Relaxed point defects in NiSi (Pnma)

Each is one defect in a periodic cell, named by the atoms that it adds and removes. Nearby atoms may have rearranged, and its site needn't be the most stable one. Unless it was free, the lattice is the bulk crystal's, which may come from another functional.

One Ni vacancy (Ni31Si32), relaxed in r2SCAN:
63
Lattice="5.104 -6.7075 5.5591 -5.104 -6.7075 5.5591 -5.104 -6.7075 -5.5591" pbc="T T T"
Si -4.215 -5.869 -2.428
Si -4.18 -9.241 -2.293
Ni -7.703 -10.904 -1.724
Ni -2.57 -10.946 -1.717
Ni -2.595 -7.542 -1.736
Ni -2.595 -4.196 -1.736
Ni -5.137 -7.538 -1.062
Ni -5.149 -10.915 -1.042
Si -6.764 -12.577 -0.452
Si -6.746 -9.218 -0.479
Si -1.647 -9.237 -0.475
Si -1.64 -5.869 -0.469
Si -1.647 -2.502 -0.475
Si -1.484 -12.577 -0.358
Si -3.453 -10.908 0.461
Si -3.464 -7.54 0.459
Ni -5.058 -9.23 1.033
Ni -5.062 -12.577 1.06
Ni 0.034 -9.284 1.065
Ni 0.039 -5.869 1.052
Ni 0.034 -2.454 1.065
Ni -7.585 -12.577 1.722
Ni -2.529 -12.577 1.727
Ni -2.496 -9.219 1.723
Ni -2.516 -5.869 1.735
Si -6.012 -14.267 2.312
Si -0.901 -14.148 2.268
Si -0.901 -11.005 2.268
Si -6.012 -10.886 2.312
Si -0.909 -7.559 2.311
Si -0.909 -4.179 2.311
Si -4.18 -15.911 3.223
Si -4.18 -9.242 3.223
Si 0.912 -5.869 3.244
Si -4.203 -12.577 3.265
Si 0.924 -9.205 3.266
Si -4.201 -5.869 3.276
Ni -2.58 -14.243 3.82
Ni -2.58 -10.91 3.82
Ni -2.599 -7.542 3.835
Ni 2.534 -7.499 3.842
Ni -5.134 -17.57 4.492
Ni -5.15 -14.266 4.517
Ni -5.15 -10.887 4.517
Ni -0.033 -10.907 4.497
Ni -5.134 -7.583 4.492
Ni -0.045 -7.531 4.517
Si -1.636 -12.577 5.104
Si -1.642 -9.228 5.08
Si -3.473 -14.258 6.028
Si -3.473 -10.895 6.028
Si 1.64 -10.905 6.018
Si 1.651 -7.538 6.02
Si -3.488 -17.63 6.057
Si -3.488 -7.524 6.057
Ni 0.046 -12.577 6.617
Ni 0.046 -9.216 6.592
Ni -2.517 -15.914 7.288
Ni -2.504 -12.577 7.289
Ni -2.517 -9.239 7.288
Ni 2.608 -9.227 7.282
Si -0.901 -14.263 7.867
Si -0.901 -10.89 7.867

One Si vacancy (Ni32Si31), relaxed in r2SCAN:
63
Lattice="5.104 -6.7075 5.5591 -5.104 -6.7075 5.5591 -5.104 -6.7075 -5.5591" pbc="T T T"
Si -4.209 -9.178 -2.305
Ni -7.706 -10.903 -1.72
Ni -2.598 -10.882 -1.745
Ni -2.604 -7.591 -1.717
Ni -2.604 -4.147 -1.717
Ni -5.149 -10.896 -1.055
Ni -5.202 -7.58 -1.021
Si -1.638 -12.577 -0.509
Si -6.746 -9.234 -0.46
Si -1.637 -9.213 -0.471
Si -1.697 -5.869 -0.534
Si -1.637 -2.525 -0.471
Si -6.759 -12.577 -0.438
Si -3.485 -7.553 0.438
Si -3.454 -10.902 0.456
Ni -5.043 -12.577 1.036
Ni -0.002 -12.577 0.99
Ni 0.031 -9.203 1.047
Ni 0.007 -5.869 1.035
Ni 0.031 -2.535 1.047
Ni -5.067 -9.269 1.07
Ni -7.649 -12.577 1.721
Ni -2.485 -12.577 1.714
Ni -2.499 -9.239 1.725
Ni -2.528 -5.869 1.718
Si -6.045 -14.209 2.331
Si -0.829 -14.198 2.343
Si -0.829 -10.955 2.343
Si -6.045 -10.945 2.331
Si -0.927 -7.54 2.314
Si -0.927 -4.199 2.314
Si -4.188 -15.901 3.241
Si -4.167 -12.577 3.235
Si -4.188 -9.253 3.241
Si -4.201 -5.869 3.245
Si 0.906 -5.869 3.236
Si 0.895 -9.268 3.254
Ni -2.575 -14.252 3.826
Ni -2.575 -10.901 3.826
Ni 2.506 -7.564 3.814
Ni -2.602 -7.543 3.839
Ni -5.146 -17.582 4.482
Ni -5.135 -14.231 4.512
Ni -5.135 -10.922 4.512
Ni -0.098 -10.866 4.538
Ni -5.146 -7.571 4.482
Ni -0.045 -7.55 4.504
Si -1.615 -12.577 5.077
Si -1.642 -9.211 5.099
Si -3.461 -14.248 6.025
Si -3.461 -10.905 6.025
Si 1.619 -10.893 5.997
Si 1.65 -7.544 6.015
Si -3.513 -17.637 6.059
Si -3.513 -7.517 6.059
Ni 0.043 -12.577 6.604
Ni 0.037 -9.176 6.629
Ni -2.529 -15.95 7.28
Ni -2.511 -12.577 7.286
Ni -2.529 -9.203 7.28
Ni 2.605 -9.206 7.284
Si -0.914 -14.275 7.85
Si -0.914 -10.879 7.85
